Relaxed structures from a DFT study of SiF2I2 adsorbed on Si-terminated tetragonal WSi2(112)

They can include metastable forms and reference structures, such as a clean host or a free molecule. Learned potentials proposed many of the starting structures, and made any amorphous part.

A slab (F2I2Si61W24), relaxed in rev-vdW-DF2 with the first 48 atoms held:
89
Lattice="12.8777 0 0 -3.2607 9.6582 0 0 0 27.5" pbc="T T F"
Si 3.079 3.092 6
Si 9.518 3.092 6
Si -0.154 6.311 6
Si 6.285 6.311 6
Si 3.051 9.531 6
Si 9.49 9.531 6
Si 5.51 2.3 6.67
Si 11.949 2.3 6.67
Si 2.276 5.519 6.67
Si 8.715 5.519 6.67
Si -0.957 8.739 6.67
Si 5.482 8.739 6.67
W 1.479 1.485 7.322
W 7.918 1.485 7.322
W 4.685 4.705 7.322
W 11.124 4.705 7.322
W 1.451 7.924 7.322
W 7.89 7.924 7.322
Si 3.887 0.671 7.973
Si 10.326 0.671 7.973
Si 0.654 3.89 7.973
Si 7.093 3.89 7.973
Si 3.86 7.109 7.973
Si 10.299 7.109 7.973
Si 3.085 3.098 8.643
Si 9.524 3.098 8.643
Si -0.148 6.317 8.643
Si 6.29 6.317 8.643
Si 3.057 9.537 8.643
Si 9.496 9.537 8.643
W 5.493 2.283 9.294
W 11.932 2.283 9.294
W 2.26 5.503 9.294
W 8.699 5.503 9.294
W -0.973 8.722 9.294
W 5.465 8.722 9.294
Si 1.462 1.468 9.946
Si 7.901 1.468 9.946
Si 4.668 4.688 9.946
Si 11.107 4.688 9.946
Si 1.435 7.907 9.946
Si 7.874 7.907 9.946
Si 3.893 0.676 10.616
Si 10.332 0.676 10.616
Si 0.66 3.896 10.616
Si 7.099 3.896 10.616
Si 3.866 7.115 10.616
Si 10.304 7.115 10.616
W 3.077 3.09 11.27
W 9.515 3.092 11.27
W -0.155 6.31 11.269
W 6.283 6.308 11.269
W 3.048 9.528 11.268
W 9.49 9.528 11.271
Si 5.506 2.297 11.886
Si 11.945 2.302 11.875
Si 2.271 5.519 11.881
Si 8.711 5.517 11.888
Si -0.961 8.737 11.883
Si 5.475 8.74 11.866
Si 1.465 1.455 12.763
Si 7.9 1.457 12.773
Si 4.67 4.675 12.762
Si 11.107 4.678 12.766
Si 1.436 7.896 12.766
Si 7.878 7.894 12.765
W 3.916 0.703 13.179
W 10.358 0.706 13.165
W 0.683 3.921 13.177
W 7.122 3.922 13.177
W 3.89 7.143 13.178
W 10.329 7.141 13.177
Si 3.087 3.055 13.885
Si 9.523 3.054 13.889
Si -0.145 6.276 13.884
Si 6.297 6.27 13.883
Si 3.057 9.498 13.883
Si 9.495 9.492 13.891
Si -0.753 2.229 14.374
Si 5.684 2.233 14.405
Si 2.463 5.443 14.389
Si 8.895 5.444 14.407
Si -0.782 8.67 14.393
Si 5.673 8.663 14.352
I 8.164 1.347 17.33
I 7.849 8.127 17.348
F 11.431 1.744 17.628
Si 10.365 0.659 18.113
F 10.382 0.683 19.704

A slab (F2I2Si61W24), relaxed in rev-vdW-DF2 with the first 48 atoms held:
89
Lattice="12.8777 0 0 -3.2607 9.6582 0 0 0 27.5" pbc="T T F"
Si 3.079 3.092 6
Si 9.518 3.092 6
Si -0.154 6.311 6
Si 6.285 6.311 6
Si 3.051 9.531 6
Si 9.49 9.531 6
Si 5.51 2.3 6.67
Si 11.949 2.3 6.67
Si 2.276 5.519 6.67
Si 8.715 5.519 6.67
Si -0.957 8.739 6.67
Si 5.482 8.739 6.67
W 1.479 1.485 7.322
W 7.918 1.485 7.322
W 4.685 4.705 7.322
W 11.124 4.705 7.322
W 1.451 7.924 7.322
W 7.89 7.924 7.322
Si 3.887 0.671 7.973
Si 10.326 0.671 7.973
Si 0.654 3.89 7.973
Si 7.093 3.89 7.973
Si 3.86 7.109 7.973
Si 10.299 7.109 7.973
Si 3.085 3.098 8.643
Si 9.524 3.098 8.643
Si -0.148 6.317 8.643
Si 6.29 6.317 8.643
Si 3.057 9.537 8.643
Si 9.496 9.537 8.643
W 5.493 2.283 9.294
W 11.932 2.283 9.294
W 2.26 5.503 9.294
W 8.699 5.503 9.294
W -0.973 8.722 9.294
W 5.465 8.722 9.294
Si 1.462 1.468 9.946
Si 7.901 1.468 9.946
Si 4.668 4.688 9.946
Si 11.107 4.688 9.946
Si 1.435 7.907 9.946
Si 7.874 7.907 9.946
Si 3.893 0.676 10.616
Si 10.332 0.676 10.616
Si 0.66 3.896 10.616
Si 7.099 3.896 10.616
Si 3.866 7.115 10.616
Si 10.304 7.115 10.616
W 3.077 3.088 11.27
W 9.517 3.09 11.269
W -0.158 6.309 11.268
W 6.284 6.308 11.272
W 3.049 9.531 11.271
W 9.488 9.529 11.27
Si 5.506 2.298 11.888
Si 11.943 2.3 11.881
Si 2.269 5.521 11.866
Si 8.711 5.517 11.883
Si -0.96 8.736 11.886
Si 5.479 8.74 11.874
Si 1.464 1.456 12.763
Si 7.901 1.458 12.767
Si 4.673 4.675 12.765
Si 11.108 4.676 12.766
Si 1.433 7.896 12.773
Si 7.876 7.894 12.763
W 3.917 0.702 13.177
W 10.356 0.702 13.177
W 0.684 3.924 13.178
W 7.123 3.921 13.177
W 3.892 7.144 13.165
W 10.327 7.142 13.179
Si 3.09 3.051 13.883
Si 9.527 3.056 13.884
Si -0.149 6.279 13.882
Si 6.29 6.273 13.891
Si 3.057 9.492 13.89
Si 9.498 9.494 13.885
Si -0.743 2.225 14.389
Si 5.689 2.225 14.407
Si 2.467 5.444 14.351
Si 8.891 5.449 14.392
Si -0.783 8.672 14.406
Si 5.657 8.669 14.372
I 4.636 4.889 17.347
I 1.69 7.768 17.327
F 4.96 8.166 17.59
Si 3.897 7.087 18.097
F 3.931 7.126 19.688

A slab (F2I2Si61W24), relaxed in rev-vdW-DF2 with the first 48 atoms held:
89
Lattice="12.8777 0 0 -3.2607 9.6582 0 0 0 27.5" pbc="T T F"
Si 3.079 3.092 6
Si 9.518 3.092 6
Si -0.154 6.311 6
Si 6.285 6.311 6
Si 3.051 9.531 6
Si 9.49 9.531 6
Si 5.51 2.3 6.67
Si 11.949 2.3 6.67
Si 2.276 5.519 6.67
Si 8.715 5.519 6.67
Si -0.957 8.739 6.67
Si 5.482 8.739 6.67
W 1.479 1.485 7.322
W 7.918 1.485 7.322
W 4.685 4.705 7.322
W 11.124 4.705 7.322
W 1.451 7.924 7.322
W 7.89 7.924 7.322
Si 3.887 0.671 7.973
Si 10.326 0.671 7.973
Si 0.654 3.89 7.973
Si 7.093 3.89 7.973
Si 3.86 7.109 7.973
Si 10.299 7.109 7.973
Si 3.085 3.098 8.643
Si 9.524 3.098 8.643
Si -0.148 6.317 8.643
Si 6.29 6.317 8.643
Si 3.057 9.537 8.643
Si 9.496 9.537 8.643
W 5.493 2.283 9.294
W 11.932 2.283 9.294
W 2.26 5.503 9.294
W 8.699 5.503 9.294
W -0.973 8.722 9.294
W 5.465 8.722 9.294
Si 1.462 1.468 9.946
Si 7.901 1.468 9.946
Si 4.668 4.688 9.946
Si 11.107 4.688 9.946
Si 1.435 7.907 9.946
Si 7.874 7.907 9.946
Si 3.893 0.676 10.616
Si 10.332 0.676 10.616
Si 0.66 3.896 10.616
Si 7.099 3.896 10.616
Si 3.866 7.115 10.616
Si 10.304 7.115 10.616
W 3.078 3.09 11.269
W 9.516 3.09 11.269
W -0.156 6.31 11.272
W 6.282 6.31 11.269
W 3.05 9.529 11.271
W 9.49 9.529 11.267
Si 5.505 2.299 11.882
Si 11.945 2.297 11.88
Si 2.272 5.519 11.883
Si 8.71 5.518 11.876
Si -0.961 8.739 11.882
Si 5.477 8.737 11.888
Si 1.462 1.458 12.77
Si 7.906 1.459 12.768
Si 4.668 4.677 12.766
Si 11.108 4.678 12.768
Si 1.435 7.895 12.767
Si 7.872 7.898 12.766
W 3.917 0.702 13.178
W 10.357 0.701 13.169
W 0.685 3.922 13.175
W 7.123 3.924 13.173
W 3.888 7.142 13.179
W 10.327 7.143 13.172
Si 3.086 3.058 13.883
Si 9.527 3.061 13.887
Si -0.151 6.277 13.89
Si 6.287 6.282 13.886
Si 3.061 9.499 13.886
Si 9.497 9.5 13.883
Si 5.682 2.241 14.392
Si 12.095 2.252 14.388
Si 2.444 5.455 14.393
Si 8.866 5.475 14.374
Si -0.791 8.676 14.392
Si 5.648 8.683 14.407
I 8.653 1.731 17.351
I -1.555 4.777 17.445
F 8.03 4.962 17.729
Si 9.167 3.947 18.201
F 9.137 3.935 19.792

A slab (F2I2Si61W24), relaxed in rev-vdW-DF2 with the first 48 atoms held:
89
Lattice="12.8777 0 0 -3.2607 9.6582 0 0 0 27.5" pbc="T T F"
Si 3.079 3.092 6
Si 9.518 3.092 6
Si -0.154 6.311 6
Si 6.285 6.311 6
Si 3.051 9.531 6
Si 9.49 9.531 6
Si 5.51 2.3 6.67
Si 11.949 2.3 6.67
Si 2.276 5.519 6.67
Si 8.715 5.519 6.67
Si -0.957 8.739 6.67
Si 5.482 8.739 6.67
W 1.479 1.485 7.322
W 7.918 1.485 7.322
W 4.685 4.705 7.322
W 11.124 4.705 7.322
W 1.451 7.924 7.322
W 7.89 7.924 7.322
Si 3.887 0.671 7.973
Si 10.326 0.671 7.973
Si 0.654 3.89 7.973
Si 7.093 3.89 7.973
Si 3.86 7.109 7.973
Si 10.299 7.109 7.973
Si 3.085 3.098 8.643
Si 9.524 3.098 8.643
Si -0.148 6.317 8.643
Si 6.29 6.317 8.643
Si 3.057 9.537 8.643
Si 9.496 9.537 8.643
W 5.493 2.283 9.294
W 11.932 2.283 9.294
W 2.26 5.503 9.294
W 8.699 5.503 9.294
W -0.973 8.722 9.294
W 5.465 8.722 9.294
Si 1.462 1.468 9.946
Si 7.901 1.468 9.946
Si 4.668 4.688 9.946
Si 11.107 4.688 9.946
Si 1.435 7.907 9.946
Si 7.874 7.907 9.946
Si 3.893 0.676 10.616
Si 10.332 0.676 10.616
Si 0.66 3.896 10.616
Si 7.099 3.896 10.616
Si 3.866 7.115 10.616
Si 10.304 7.115 10.616
W 3.077 3.088 11.269
W 9.517 3.09 11.269
W -0.158 6.309 11.268
W 6.284 6.308 11.271
W 3.049 9.531 11.27
W 9.489 9.529 11.27
Si 5.506 2.298 11.888
Si 11.943 2.3 11.881
Si 2.269 5.521 11.866
Si 8.711 5.517 11.883
Si -0.96 8.736 11.886
Si 5.478 8.74 11.875
Si 1.465 1.456 12.763
Si 7.901 1.458 12.766
Si 4.673 4.675 12.765
Si 11.108 4.677 12.767
Si 1.434 7.896 12.773
Si 7.876 7.894 12.763
W 3.917 0.702 13.177
W 10.355 0.702 13.177
W 0.684 3.923 13.178
W 7.123 3.921 13.177
W 3.892 7.144 13.165
W 10.327 7.142 13.179
Si 3.091 3.051 13.883
Si 9.527 3.057 13.884
Si -0.148 6.279 13.883
Si 6.29 6.273 13.891
Si 3.057 9.492 13.889
Si 9.499 9.494 13.885
Si -0.743 2.225 14.389
Si 5.692 2.223 14.407
Si 2.468 5.443 14.352
Si 8.889 5.451 14.393
Si -0.782 8.672 14.405
Si 5.659 8.668 14.374
I 4.659 4.903 17.341
I 1.707 7.776 17.334
F 4.973 8.178 17.635
Si 3.909 7.089 18.115
F 3.925 7.106 19.706

A slab (F2I2Si61W24), relaxed in rev-vdW-DF2 with the first 48 atoms held:
89
Lattice="12.8777 0 0 -3.2607 9.6582 0 0 0 27.5" pbc="T T F"
Si 3.079 3.092 6
Si 9.518 3.092 6
Si -0.154 6.311 6
Si 6.285 6.311 6
Si 3.051 9.531 6
Si 9.49 9.531 6
Si 5.51 2.3 6.67
Si 11.949 2.3 6.67
Si 2.276 5.519 6.67
Si 8.715 5.519 6.67
Si -0.957 8.739 6.67
Si 5.482 8.739 6.67
W 1.479 1.485 7.322
W 7.918 1.485 7.322
W 4.685 4.705 7.322
W 11.124 4.705 7.322
W 1.451 7.924 7.322
W 7.89 7.924 7.322
Si 3.887 0.671 7.973
Si 10.326 0.671 7.973
Si 0.654 3.89 7.973
Si 7.093 3.89 7.973
Si 3.86 7.109 7.973
Si 10.299 7.109 7.973
Si 3.085 3.098 8.643
Si 9.524 3.098 8.643
Si -0.148 6.317 8.643
Si 6.29 6.317 8.643
Si 3.057 9.537 8.643
Si 9.496 9.537 8.643
W 5.493 2.283 9.294
W 11.932 2.283 9.294
W 2.26 5.503 9.294
W 8.699 5.503 9.294
W -0.973 8.722 9.294
W 5.465 8.722 9.294
Si 1.462 1.468 9.946
Si 7.901 1.468 9.946
Si 4.668 4.688 9.946
Si 11.107 4.688 9.946
Si 1.435 7.907 9.946
Si 7.874 7.907 9.946
Si 3.893 0.676 10.616
Si 10.332 0.676 10.616
Si 0.66 3.896 10.616
Si 7.099 3.896 10.616
Si 3.866 7.115 10.616
Si 10.304 7.115 10.616
W 3.077 3.09 11.269
W 9.516 3.088 11.27
W -0.154 6.309 11.269
W 6.281 6.309 11.27
W 3.05 9.529 11.27
W 9.488 9.531 11.269
Si 5.504 2.299 11.882
Si 11.944 2.3 11.884
Si 2.271 5.519 11.883
Si 8.71 5.519 11.872
Si -0.959 8.738 11.882
Si 5.478 8.737 11.882
Si 1.463 1.458 12.764
Si 7.904 1.457 12.763
Si 4.669 4.677 12.764
Si 11.109 4.676 12.772
Si 1.435 7.895 12.768
Si 7.875 7.896 12.769
W 3.916 0.702 13.178
W 10.357 0.703 13.18
W 0.684 3.922 13.179
W 7.122 3.922 13.175
W 3.889 7.142 13.179
W 10.33 7.144 13.161
Si 3.088 3.055 13.884
Si 9.525 3.056 13.887
Si -0.15 6.28 13.885
Si 6.293 6.276 13.887
Si 3.058 9.496 13.885
Si 9.501 9.492 13.885
Si -0.751 2.23 14.396
Si 5.694 2.228 14.39
Si 2.461 5.444 14.394
Si 8.892 5.456 14.365
Si -0.796 8.674 14.394
Si 5.659 8.669 14.39
I -1.565 5.119 17.374
I 8.38 8.01 17.408
F 8.061 4.747 17.793
Si 9.143 5.844 18.203
F 9.19 5.871 19.794
